Relaxed surfaces of PtAs2 (Pa-3)

Miller indices refer to the conventional cell with roughly a = 6.0 Å. A slab's termination, or an adsorbate's site, needn't be the most stable one. Unless it was free, the lattice is the bulk crystal's, which may come from another functional.

A (100) slab (16 As and 8 Pt atoms), relaxed in r2SCAN:
24
Lattice="6.0092 0 0 0 6.0092 0 0 0 24.6284" pbc="T T F"
As 2.237 0.89 7.169
As 0.768 3.895 7.169
Pt 0.051 0.066 7.981
Pt 2.953 3.071 7.981
As 5.311 2.386 8.416
As 3.703 5.39 8.416
As 2.296 2.179 10.128
As 0.709 5.184 10.128
Pt 5.993 2.901 10.803
Pt 3.021 5.906 10.803
As 5.315 0.59 11.489
As 3.698 3.595 11.489
As 2.311 0.59 13.14
As 0.694 3.595 13.14
Pt 2.988 2.901 13.825
Pt 0.017 5.906 13.825
As 5.301 2.179 14.5
As 3.713 5.184 14.5
As 2.307 2.386 16.213
As 0.698 5.39 16.213
Pt 3.056 0.066 16.647
Pt 5.958 3.071 16.647
As 5.242 0.89 17.459
As 3.772 3.895 17.459

A (110) slab (24 As and 12 Pt atoms), relaxed in r2SCAN:
36
Lattice="6.0092 0 0 0 8.4982 0 0 0 26.8151" pbc="T T F"
As 2.228 7.689 7.135
As 3.778 3.342 7.967
As 2.23 5.337 8.171
Pt 5.99 4.281 8.307
Pt 0.113 8.31 8.267
As 0.759 2.077 9.046
As 3.717 8.444 8.985
Pt 3.006 2.151 10.114
As 5.243 5.414 10.244
Pt 2.983 6.379 10.307
As 0.699 7.312 10.339
As 5.336 2.112 11.087
As 2.303 4.218 11.347
As 2.304 1.009 12.306
Pt 0.004 4.222 12.316
Pt 5.994 0.023 12.362
As 3.69 7.542 12.39
As 3.704 4.241 13.316
As 0.7 6.382 13.499
As 0.686 3.081 14.425
As 5.308 1.115 14.509
Pt 2.99 2.101 14.453
Pt 3.008 6.401 14.499
As 5.308 6.405 15.469
As 2.332 0.012 15.728
As 3.703 3.311 16.476
Pt 5.987 4.243 16.508
As 2.238 5.209 16.572
Pt 0.001 8.472 16.701
As 3.764 0.047 17.769
As 0.712 2.179 17.83
Pt 3.117 2.313 18.548
Pt 2.985 6.342 18.508
As 5.235 5.285 18.644
As 0.773 7.281 18.848
As 5.233 2.934 19.68

A (210) slab (32 As and 16 Pt atoms), relaxed in r2SCAN with the first 18 atoms held:
48
Lattice="6.0092 0 0 0 13.4369 0 0 0 24.8732" pbc="T T F"
As 2.307 3.623 10.421
As 0.697 10.341 10.421
As 0.697 0.312 10.517
As 2.307 7.03 10.517
Pt 3.005 0 11.453
Pt 0 6.718 11.453
As 3.702 6.407 12.388
As 5.312 13.125 12.388
As 5.312 3.096 12.485
As 3.702 9.814 12.485
Pt 3.005 4.031 12.797
Pt 0 10.75 12.797
As 0.697 4.967 13.108
As 2.307 11.685 13.108
As 2.307 1.656 13.205
As 0.697 8.374 13.205
Pt 0 1.344 14.14
Pt 3.005 8.062 14.14
As 5.212 0.392 7.228
As 3.801 7.11 7.228
Pt 2.939 1.2 7.639
Pt 0.066 7.919 7.639
As 0.739 2.294 7.702
As 2.265 9.013 7.702
As 0.829 5.614 7.756
As 2.176 12.333 7.756
Pt 3.018 5.442 8.85
Pt 5.996 12.16 8.85
As 5.359 5.048 9.624
As 3.655 11.767 9.624
As 3.728 1.773 9.824
As 5.286 8.491 9.824
Pt 0.024 2.69 10.111
Pt 2.981 9.408 10.111
As 3.726 1.01 15.116
As 3.68 4.705 15.095
As 5.287 7.728 15.116
As 5.334 11.423 15.095
Pt 0.017 5.364 15.442
Pt 2.987 12.083 15.442
As 0.78 2.924 15.922
As 2.224 9.642 15.922
As 2.236 6.395 15.977
As 0.769 13.113 15.977
Pt 3.145 2.915 16.582
Pt 5.869 9.633 16.582
As 5.246 3.78 17.494
As 3.767 10.499 17.494

A (201) slab (32 As and 16 Pt atoms), relaxed in r2SCAN with the first 20 atoms held:
48
Lattice="6.0092 0 0 0 13.4369 0 0 0 26.2169" pbc="T T F"
As 5.312 9.718 11.045
As 0.697 6.31 11.141
Pt 3.005 5.375 11.453
Pt 0 12.093 11.453
As 5.312 4.439 11.765
As 0.697 1.032 11.861
As 3.702 12.405 12.388
As 2.307 8.998 12.485
Pt 3.005 1.344 12.797
Pt 0 8.062 12.797
As 3.702 7.127 13.108
As 2.307 3.719 13.205
As 5.312 1.656 13.732
As 0.697 11.685 13.828
Pt 0 4.031 14.14
Pt 3.005 10.75 14.14
As 0.697 6.407 14.548
As 5.312 9.814 14.452
As 3.702 4.343 15.076
As 2.307 0.936 15.172
As 2.199 11.697 7.257
As 3.702 9.844 7.723
Pt 5.965 10.811 7.707
As 2.188 5.703 8.036
As 0.744 1.086 8.44
Pt 0.075 6.632 8.896
Pt 2.917 13.406 8.907
As 0.724 9.024 9.113
As 5.301 12.65 9.078
As 3.708 6.936 9.589
As 2.21 3.792 9.772
Pt 3.007 9.352 10.082
Pt 0.022 2.671 10.176
As 3.696 1.857 10.283
As 2.303 11.704 10.522
Pt 3.058 6.778 15.411
Pt 0.026 13.429 15.424
As 3.751 12.528 15.667
As 2.332 9.134 16.043
As 5.275 7.192 16.446
Pt 3.022 2.643 16.646
As 0.809 3.638 16.592
Pt 5.96 9.564 16.763
As 5.271 1.691 17.101
As 0.749 11.899 17.364
As 3.786 9.959 17.879
Pt 3.164 12.313 17.951
As 5.3 13.269 18.844
